Relaxed structures: Pnma Cr3C2(100) on P63/mmc MoSe2(0001)

2 cells of Cr3C2(100) on 7 of MoSe2(0001), with [010] along [1-100]; the film is strained by +2.8% and +1.8% in the plane and −1.7% along its normal. The learned potential PET-MAD placed the film on the substrate, for up to three pairs of terminations. DFT then relaxed up to 6 Å on each side of the interface, with the rest of the substrate held and the rest of the film rigid, and the same atoms of each slab alone.

The strained slab of Pnma Cr3C2(100) alone (32 C and 48 Cr atoms), relaxed in r2SCAN+rVV10:
80
Lattice="0 5.733 0 -11.5849 -2.8665 0 0 0 23.04" pbc="T T F"
Cr -10.911 -2.619 6.688
Cr -10.911 0.247 6.688
Cr -1.564 1.679 6.681
Cr -1.564 4.545 6.681
Cr -7.021 -1.184 7.168
Cr -7.021 1.683 7.168
C -8.442 0.249 7.251
C -8.442 3.115 7.251
Cr -3.676 0.247 7.486
Cr -3.676 3.114 7.486
C -5.679 0.249 7.726
C -5.679 3.116 7.726
C -11.412 -1.187 7.895
C -11.412 1.68 7.895
Cr -9.398 -1.184 8.155
Cr -9.398 1.682 8.155
Cr -1.257 0.246 8.408
Cr -1.257 3.113 8.408
C -2.866 1.68 8.488
C -2.866 4.547 8.488
Cr -5.135 -1.185 9.012
Cr -5.135 1.681 9.012
Cr -7.305 0.246 9.151
Cr -7.305 3.112 9.151
C -9.697 0.247 9.798
C -9.697 3.114 9.798
Cr -11.217 -1.186 9.912
Cr -11.217 1.68 9.912
Cr -3.02 0.248 10.135
Cr -3.02 3.114 10.135
C -6.771 -1.186 10.496
C -0.973 0.247 10.458
C -6.771 1.68 10.496
C -0.973 3.114 10.458
Cr -8.814 -1.185 10.822
Cr -8.814 1.681 10.822
Cr -5.434 0.247 11.064
Cr -5.434 3.114 11.064
C -3.886 1.681 11.19
C -3.886 4.547 11.19
Cr -1.549 1.681 11.742
Cr -1.549 4.548 11.742
Cr -10.835 -2.618 11.903
Cr -10.835 0.249 11.903
C -8.568 0.247 12.428
C -8.568 3.114 12.428
Cr -6.996 -1.186 12.5
Cr -6.996 1.68 12.5
Cr -3.587 0.246 12.764
Cr -3.587 3.113 12.764
C -5.638 0.246 13.067
C -5.638 3.112 13.067
C -11.374 -1.187 13.279
C -11.374 1.679 13.279
Cr -9.37 -1.188 13.56
Cr -9.37 1.679 13.56
Cr -1.165 0.247 13.744
Cr -1.165 3.113 13.744
C -2.693 1.679 13.819
C -2.693 4.545 13.819
Cr -5.026 -1.19 14.414
Cr -5.026 1.677 14.414
Cr -7.23 0.248 14.535
Cr -7.23 3.115 14.535
C -9.678 0.248 15.249
C -9.678 3.114 15.249
Cr -11.301 -1.19 15.292
Cr -11.301 1.677 15.292
Cr -2.995 0.242 15.414
Cr -2.995 3.109 15.414
C -1.022 0.249 15.666
C -1.022 3.115 15.666
C -6.694 -1.189 15.806
C -6.694 1.678 15.806
Cr -8.654 -1.185 15.945
Cr -8.654 1.682 15.945
C -4.015 1.676 16.251
C -4.015 4.543 16.251
Cr -5.398 0.245 16.393
Cr -5.398 3.112 16.393

The interface (32 C, 48 Cr, 28 Mo and 56 Se atoms), relaxed in r2SCAN+rVV10:
164
Lattice="0 5.733 0 -11.5849 -2.8665 0 0 0 48" pbc="T T F"
Se -9.925 -1.911 6.53
Se -11.58 0.955 6.53
Se -8.27 0.955 6.53
Se -4.96 0.955 6.53
Se -1.65 0.955 6.53
Se -6.615 3.822 6.53
Se -3.305 3.822 6.53
Mo -11.582 -0.956 8.184
Mo -8.272 -0.956 8.184
Mo -4.962 -0.956 8.184
Mo -9.927 1.91 8.184
Mo -6.617 1.91 8.184
Mo -3.307 1.91 8.184
Mo -1.652 4.777 8.184
Se -9.928 -1.912 9.833
Se -11.583 0.954 9.833
Se -8.273 0.954 9.833
Se -4.963 0.954 9.833
Se -1.653 0.954 9.833
Se -6.617 3.821 9.833
Se -3.308 3.821 9.833
Se -8.275 -0.956 13.118
Se -4.965 -0.956 13.118
Se -9.93 1.911 13.118
Se -6.62 1.911 13.118
Se -3.31 1.911 13.118
Se 0 1.911 13.118
Se -1.655 4.777 13.118
Mo -9.93 -1.911 14.777
Mo -8.275 0.955 14.777
Mo -4.965 0.956 14.777
Mo -1.655 0.956 14.777
Mo -6.62 3.822 14.777
Mo -3.31 3.822 14.777
Mo 0 3.822 14.777
Se -8.275 -0.956 16.437
Se -4.965 -0.956 16.437
Se -9.93 1.911 16.437
Se -6.62 1.911 16.437
Se -3.31 1.911 16.437
Se 0 1.911 16.437
Se -1.655 4.777 16.437
Se -9.93 -1.911 19.681
Se -8.275 0.955 19.681
Se -4.965 0.956 19.681
Se -1.655 0.956 19.681
Se -6.62 3.822 19.681
Se -3.31 3.822 19.681
Se 0 3.822 19.681
Mo -8.275 -0.956 21.34
Mo -4.965 -0.956 21.34
Mo -9.93 1.911 21.34
Mo -6.62 1.911 21.34
Mo -3.31 1.911 21.34
Mo 0 1.911 21.34
Mo -1.655 4.777 21.34
Se -9.93 -1.911 23
Se -8.275 0.955 23
Se -4.965 0.956 23
Se -1.655 0.956 23
Se -6.62 3.822 23
Se -3.31 3.822 23
Se 0 3.822 23
Se -0.01 1.822 26.139
Se -1.76 4.679 26.138
Se -5.098 -1.088 26.225
Se -9.941 1.818 26.224
Se -3.44 1.771 26.21
Se -8.276 -1.06 26.28
Se -6.722 1.771 26.286
Mo -1.681 0.873 27.784
Mo -3.421 3.722 27.818
Mo -0.086 3.74 27.779
Mo -9.968 -1.985 27.859
Mo -5.089 0.778 27.914
Mo -8.349 0.83 27.966
Mo -6.673 3.653 27.959
Se -1.756 4.707 29.424
Se -3.337 1.758 29.457
Se -10.112 1.869 29.525
Se -0.022 1.897 29.454
Se -5.011 -1.12 29.602
Se -8.318 -1.133 29.661
Se -6.732 1.729 29.696
Cr -2.903 3.917 31.468
Cr -2.986 1.038 31.641
Cr -11.098 -0.546 31.867
Cr -11.002 2.332 31.88
C -0.91 3.823 32.043
C -0.973 0.981 32.114
Cr -7.855 -1.753 32.191
Cr -7.78 1.093 32.195
C -3.852 -0.432 32.539
C -9.802 -1.895 32.559
C -9.763 0.967 32.559
C -3.871 2.497 32.555
Cr -5.251 1.035 33.027
Cr -5.25 3.892 33.032
C -6.865 -0.366 33.081
C -6.88 2.526 33.08
Cr -1.828 2.481 33.112
Cr -1.801 5.238 33.096
Cr -9.173 -0.432 33.764
Cr -9.148 2.445 33.778
Cr -11.376 -1.867 33.91
Cr -11.343 0.988 33.904
Cr -3.758 -0.415 34.577
C -2.235 1.008 34.632
Cr -3.763 2.446 34.589
C -2.257 3.876 34.623
Cr -7.095 1.01 34.804
Cr -7.094 3.878 34.808
C -5.108 1.015 35.059
C -5.107 3.886 35.059
C -10.816 -0.431 35.234
C -10.815 2.43 35.224
Cr -1.284 2.439 35.608
Cr -1.283 5.3 35.606
Cr -9.483 -1.862 35.796
Cr -9.477 1.007 35.795
C -7.935 -0.424 35.859
C -7.931 2.443 35.863
Cr -5.578 -0.422 36.466
Cr -5.578 2.444 36.466
Cr -3.309 1.004 36.585
Cr -3.309 3.871 36.585
C -1.007 1.008 37.15
C -1.007 3.874 37.15
Cr -11.017 -0.424 37.224
Cr -11.017 2.442 37.224
Cr -7.621 -1.859 37.455
Cr -7.621 1.007 37.455
C -9.669 -1.858 37.781
C -9.669 1.008 37.781
C -3.805 -0.428 38.005
C -3.805 2.439 38.005
Cr -1.805 -0.428 38.266
Cr -1.805 2.438 38.266
C -6.681 -0.427 38.469
Cr -5.173 1.007 38.476
C -6.681 2.439 38.469
Cr -5.173 3.874 38.476
Cr -9.092 -0.426 39.153
Cr -9.092 2.44 39.153
Cr -11.256 -1.859 39.261
Cr -11.256 1.008 39.261
Cr -3.715 -0.426 40.019
Cr -7.1 1.004 40.015
C -2.217 1.008 39.993
Cr -3.715 2.44 40.019
Cr -7.1 3.871 40.015
C -2.217 3.875 39.993
C -10.718 -0.429 40.537
C -10.718 2.438 40.537
C -5.088 1.007 40.595
Cr -1.12 2.442 40.626
C -5.088 3.874 40.595
Cr -1.12 5.309 40.626
Cr -9.434 -1.861 41.112
C -7.959 -0.43 41.074
Cr -9.434 1.005 41.112
C -7.959 2.436 41.074
Cr -6.025 -0.425 41.52
Cr -6.025 2.441 41.52

The strained slab of Pnma Cr3C2(100) alone (32 C and 48 Cr atoms), relaxed in r2SCAN+rVV10:
80
Lattice="0 5.733 0 -11.5849 -2.8665 0 0 0 23.04" pbc="T T F"
Cr -2.942 0.916 6.553
Cr -2.942 3.783 6.553
Cr -11.135 -0.517 6.929
Cr -11.135 2.349 6.929
C -1.01 0.916 7.002
C -1.01 3.783 7.002
Cr -7.882 -1.948 7.312
Cr -7.882 0.918 7.312
C -9.844 -1.95 7.537
C -3.93 -0.517 7.474
C -9.844 0.916 7.537
C -3.93 2.349 7.474
C -6.853 -0.516 8.033
Cr -5.302 0.915 8.022
C -6.853 2.351 8.033
Cr -5.302 3.782 8.022
Cr -1.898 2.35 8.088
Cr -1.898 5.216 8.088
Cr -9.267 -0.517 8.812
Cr -9.267 2.349 8.812
Cr -11.451 -1.95 8.888
Cr -11.451 0.916 8.888
Cr -3.828 -0.517 9.574
C -2.315 0.916 9.611
Cr -3.828 2.349 9.574
C -2.315 3.783 9.611
Cr -7.17 0.917 9.807
Cr -7.17 3.783 9.807
C -5.178 0.917 10.06
C -5.178 3.783 10.06
C -10.905 -0.517 10.235
C -10.905 2.35 10.235
Cr -1.363 2.349 10.612
Cr -1.363 5.216 10.612
Cr -9.567 -1.949 10.797
C -8 -0.517 10.842
Cr -9.567 0.917 10.797
C -8 2.35 10.842
Cr -5.66 -0.514 11.463
Cr -5.66 2.352 11.463
Cr -3.391 0.912 11.582
Cr -3.391 3.779 11.582
C -1.089 0.916 12.146
C -1.089 3.783 12.146
Cr -11.099 -0.516 12.221
Cr -11.099 2.35 12.221
Cr -7.703 0.915 12.452
Cr -7.703 3.782 12.452
C -9.751 -1.95 12.778
C -9.751 0.917 12.778
C -3.886 -0.52 13.002
C -3.886 2.347 13.002
Cr -1.887 2.346 13.262
Cr -1.887 5.213 13.262
C -6.763 -0.519 13.466
Cr -5.255 0.915 13.473
C -6.763 2.347 13.466
Cr -5.255 3.782 13.473
Cr -9.173 -0.518 14.15
Cr -9.173 2.348 14.15
Cr -11.337 -1.951 14.258
Cr -11.337 0.916 14.258
Cr -3.796 -0.518 15.015
Cr -7.182 0.912 15.012
C -2.299 0.916 14.99
Cr -3.796 2.348 15.015
Cr -7.182 3.779 15.012
C -2.299 3.783 14.99
C -10.799 -0.52 15.533
C -10.799 2.346 15.533
C -5.17 0.915 15.592
Cr -1.202 2.35 15.623
C -5.17 3.782 15.592
Cr -1.202 5.217 15.623
Cr -9.516 -1.953 16.109
C -8.041 -0.522 16.071
Cr -9.516 0.914 16.109
C -8.041 2.344 16.071
Cr -6.107 -0.517 16.517
Cr -6.107 2.349 16.517

The interface (32 C, 48 Cr, 28 Mo and 56 Se atoms), relaxed in r2SCAN+rVV10:
164
Lattice="0 5.733 0 -11.5849 -2.8665 0 0 0 50.4" pbc="T T F"
Se -9.925 -1.911 7.67
Se -11.58 0.955 7.67
Se -8.27 0.955 7.67
Se -4.96 0.955 7.67
Se -1.65 0.955 7.67
Se -6.615 3.822 7.67
Se -3.305 3.822 7.67
Mo -11.582 -0.956 9.324
Mo -8.272 -0.956 9.324
Mo -4.962 -0.956 9.324
Mo -9.927 1.91 9.324
Mo -6.617 1.91 9.324
Mo -3.307 1.91 9.324
Mo -1.652 4.777 9.324
Se -9.928 -1.912 10.973
Se -11.583 0.954 10.973
Se -8.273 0.954 10.973
Se -4.963 0.954 10.973
Se -1.653 0.954 10.973
Se -6.617 3.821 10.973
Se -3.308 3.821 10.973
Se -8.275 -0.956 14.258
Se -4.965 -0.956 14.258
Se -9.93 1.911 14.258
Se -6.62 1.911 14.258
Se -3.31 1.911 14.258
Se 0 1.911 14.258
Se -1.655 4.777 14.258
Mo -9.93 -1.911 15.917
Mo -8.275 0.955 15.917
Mo -4.965 0.956 15.917
Mo -1.655 0.956 15.917
Mo -6.62 3.822 15.917
Mo -3.31 3.822 15.917
Mo 0 3.822 15.917
Se -8.275 -0.956 17.576
Se -4.965 -0.956 17.576
Se -9.93 1.911 17.576
Se -6.62 1.911 17.576
Se -3.31 1.911 17.576
Se 0 1.911 17.576
Se -1.655 4.777 17.576
Se -9.93 -1.911 20.821
Se -8.275 0.955 20.821
Se -4.965 0.956 20.821
Se -1.655 0.956 20.821
Se -6.62 3.822 20.821
Se -3.31 3.822 20.821
Se 0 3.822 20.821
Mo -8.275 -0.956 22.48
Mo -4.965 -0.956 22.48
Mo -9.93 1.911 22.48
Mo -6.62 1.911 22.48
Mo -3.31 1.911 22.48
Mo 0 1.911 22.48
Mo -1.655 4.777 22.48
Se -9.93 -1.911 24.139
Se -8.275 0.955 24.139
Se -4.965 0.956 24.139
Se -1.655 0.956 24.139
Se -6.62 3.822 24.139
Se -3.31 3.822 24.139
Se 0 3.822 24.139
Se -4.949 -1.022 27.314
Se -3.253 1.843 27.333
Se -6.668 1.856 27.309
Se -8.315 -1.046 27.381
Se -9.945 1.828 27.418
Se -1.561 4.708 27.381
Se -11.56 -1.054 27.456
Mo -4.982 0.933 28.924
Mo -8.273 0.868 29.027
Mo -6.618 3.754 28.988
Mo -3.248 3.775 28.96
Mo -9.916 -2.028 29.107
Mo -11.559 0.853 29.101
Mo -1.651 0.855 29.07
Se -4.896 -0.952 30.563
Se -6.612 1.852 30.621
Se -3.382 1.901 30.613
Se -8.215 -1.044 30.698
Se -9.887 1.775 30.757
Se -0.035 1.757 30.82
Se -1.633 4.667 30.771
Cr -4.117 -0.639 32.921
Cr -3.998 2.222 32.956
C -5.417 0.833 33.214
Cr -0.816 0.976 33.238
C -5.436 3.692 33.218
Cr -0.892 3.83 33.243
C -2.758 0.839 33.629
C -2.806 3.711 33.642
C -8.458 2.375 33.747
C -8.476 -0.514 33.756
Cr -6.45 -0.567 34.042
Cr -6.433 2.287 33.997
Cr -9.849 -1.994 34.097
C -11.492 -0.475 34.126
Cr -9.866 0.88 34.081
C -11.485 2.369 34.084
Cr -2.2 5.171 34.837
Cr -2.172 2.304 34.869
Cr -4.35 0.849 34.991
Cr -4.365 3.723 34.992
Cr -8.369 -0.558 35.629
C -6.858 0.864 35.606
Cr -8.36 2.297 35.616
C -6.857 3.735 35.612
Cr -0.116 0.876 35.834
Cr -0.114 3.732 35.84
C -9.712 -1.996 36.108
C -9.714 0.872 36.104
C -3.822 -0.572 36.318
C -3.828 2.291 36.311
Cr -5.879 -0.571 36.577
Cr -5.879 2.296 36.57
Cr -2.482 0.868 36.875
C -0.933 2.303 36.929
Cr -2.487 3.732 36.875
C -0.933 5.17 36.923
Cr -10.231 -0.564 37.489
Cr -10.232 2.302 37.486
Cr -7.899 0.866 37.64
Cr -7.902 3.733 37.638
C -5.602 0.862 38.139
C -5.602 3.729 38.139
Cr -4.048 -0.566 38.3
Cr -4.048 2.3 38.3
Cr -0.669 0.867 38.548
Cr -0.669 3.734 38.548
C -8.476 -0.567 38.935
C -2.715 0.867 38.864
C -8.476 2.299 38.935
C -2.715 3.733 38.864
Cr -6.423 -0.571 39.244
Cr -6.423 2.296 39.244
Cr -9.848 -2 39.474
Cr -9.848 0.867 39.474
C -11.364 -0.567 39.604
C -11.364 2.3 39.604
Cr -2.147 2.297 40.233
Cr -2.147 5.164 40.233
Cr -4.382 0.867 40.398
Cr -4.382 3.733 40.398
Cr -8.228 -0.569 40.949
C -6.66 0.863 40.88
Cr -8.228 2.298 40.949
C -6.66 3.73 40.88
Cr -0.094 0.865 41.237
Cr -0.094 3.731 41.237
C -9.663 -2.002 41.45
C -9.663 0.864 41.45
C -3.837 -0.569 41.648
C -3.837 2.298 41.648
Cr -5.873 -0.569 41.913
Cr -5.873 2.297 41.913
C -1.042 2.298 42.147
C -1.042 5.164 42.147
Cr -2.5 0.865 42.187
Cr -2.5 3.732 42.187
Cr -10.085 -0.57 42.709
Cr -7.993 0.864 42.725
Cr -10.085 2.296 42.709
Cr -7.993 3.731 42.725

The strained slab of Pnma Cr3C2(100) alone (32 C and 48 Cr atoms), relaxed in r2SCAN+rVV10:
80
Lattice="0 5.733 0 -11.5849 -2.8665 0 0 0 23.04" pbc="T T F"
Cr -4.049 -0.612 6.636
Cr -4.038 2.256 6.652
C -5.405 0.822 6.82
C -5.406 3.686 6.819
C -11.019 -0.612 6.893
Cr -0.751 0.936 7.102
Cr -0.751 3.574 7.103
C -2.728 0.828 7.239
C -2.728 3.682 7.236
C -8.347 -0.614 7.408
C -8.486 2.253 7.395
Cr -9.778 -2.015 7.694
Cr -6.42 -0.612 7.679
Cr -9.778 0.792 7.695
Cr -6.423 2.254 7.659
C -11.485 2.255 7.88
Cr -2.203 5.121 8.518
Cr -4.335 0.84 8.637
Cr -2.168 2.255 8.554
Cr -4.335 3.672 8.637
Cr -8.355 -0.612 9.285
C -6.816 0.82 9.255
Cr -8.306 2.255 9.291
C -6.816 3.688 9.254
Cr -0.098 0.729 9.537
Cr -0.097 3.78 9.537
C -9.691 -2.042 9.734
C -9.691 0.819 9.735
C -3.809 -0.612 9.975
C -3.815 2.255 10.001
Cr -5.86 -0.612 10.239
Cr -5.86 2.254 10.242
Cr -2.473 0.82 10.547
C -0.888 2.255 10.513
Cr -2.474 3.691 10.548
C -0.928 5.122 10.644
Cr -10.235 -0.612 11.129
Cr -10.141 2.255 11.154
Cr -7.893 0.819 11.296
Cr -7.894 3.689 11.297
C -5.587 0.818 11.809
C -5.587 3.684 11.809
Cr -4.033 -0.611 11.97
Cr -4.033 2.256 11.97
Cr -0.654 0.823 12.218
Cr -0.654 3.69 12.218
C -2.7 0.822 12.534
C -2.7 3.689 12.534
C -8.462 -0.612 12.605
C -8.462 2.255 12.605
Cr -6.409 -0.615 12.914
Cr -6.409 2.252 12.914
Cr -9.833 -2.044 13.144
Cr -9.833 0.822 13.144
C -11.349 -0.611 13.274
C -11.349 2.255 13.274
Cr -2.132 2.253 13.903
Cr -2.132 5.12 13.903
Cr -4.367 0.822 14.068
Cr -4.367 3.689 14.068
C -6.646 0.819 14.55
C -6.646 3.686 14.55
Cr -8.213 -0.613 14.619
Cr -8.213 2.253 14.619
Cr -0.08 0.82 14.907
Cr -0.08 3.687 14.907
C -9.649 -2.047 15.12
C -9.649 0.82 15.12
C -3.822 -0.613 15.318
C -3.822 2.253 15.318
Cr -5.859 -0.614 15.583
Cr -5.859 2.253 15.583
C -1.027 2.253 15.817
C -1.027 5.12 15.817
Cr -2.485 0.821 15.857
Cr -2.485 3.688 15.857
Cr -10.07 -0.615 16.379
Cr -7.978 0.82 16.395
Cr -10.07 2.252 16.379
Cr -7.978 3.686 16.395
